Computed properties of AuBF5 (P4/n)

The starting structure is a guess, made by putting other elements into another crystal's structure, and relaxing or resizing it with learned potentials.

Our DFT code relaxed the cell in r2SCAN+D3(BJ), with our DFT code's soft PAW datasets, plane waves to 500 eV, Gaussian smearing of 0.1 eV. That geometry also served for LDA (GPAW). A copy was also relaxed with the hybrid HSE06+D3(BJ) (our DFT code) and rVV10 (our DFT code).

Computing times, on virtual CPUs of a shared Intel Xeon server
Method | k-points | One run
r2SCAN+D3(BJ) (our DFT code) | 4×4×7 | 60 s on 1 CPU
r2SCAN+D3(BJ) (VASP) | 4×4×7 | not given
rVV10 (our DFT code) | 4×4×7 | 36 s on 1 CPU
LDA (GPAW) | 4×4×7 | not given
r2SCAN-L (VASP) | 4×4×7 | not given
r2SCAN+D3(BJ)-ATM+SOC (our DFT code) | 4×4×7 | 2.5 min on 2 CPUs
HSE06+D3(BJ) (our DFT code) | 4×4×7 | 90 s on 4 CPUs
One run is the wall time to compute the 14-atom cell from scratch, at fixed geometry with those k-points, plus any analysis of its bands, orbitals and charges, which differs between methods.

A machine-learned potential finds that this structure, once disturbed, distorts and gains at least 18 meV per atom. HSE06+D3(BJ) (our DFT code): In tests on layered crystals, this functional made a layer's own lattice about 1% too small, and put the layers about 3% too close. HSE06+D3(BJ) tends to make a metal's bands too wide and its moments too large, so a GGA is often nearer to measurement. The density of states is a broadened average over interpolated bands, and can be 20% or more from the value at the Fermi level itself. A review of the runs doubts the band gap and density of states, as a missing or small moment may come from starting with too little spin, or none.

Tetragonal, P4/n (No. 85, origin choice 1), with a = 6.639 Å, c = 4.064 Å
B 2a (0, 0, 0)
F 2c (0, 1/2, 0.336), 8g (0.147, 0.091, 0.197)
Au 2c (1/2, 0, 0.164)

Method | Formation energy (eV/atom) | Volume per atom (Å³) | Density of states within 0.4 eV of E_F (states/eV per atom) | Highest phonon at Γ (cm⁻¹)
r2SCAN+D3(BJ) | −2.104 | 12.80 | 0.13 | n/a
HSE06+D3(BJ) | −1.957 | 13.19 | 0.09 | n/a
rVV10 | −2.015 | 13.31 | 0.20 | 980
LDA | n/a | n/a | 0.20 | n/a

It has no band gap in r2SCAN+D3(BJ), and the states at the Fermi level are mainly Au d and F p. It has none in HSE06+D3(BJ) either.

At 0 K, rVV10 finds it unstable against strain.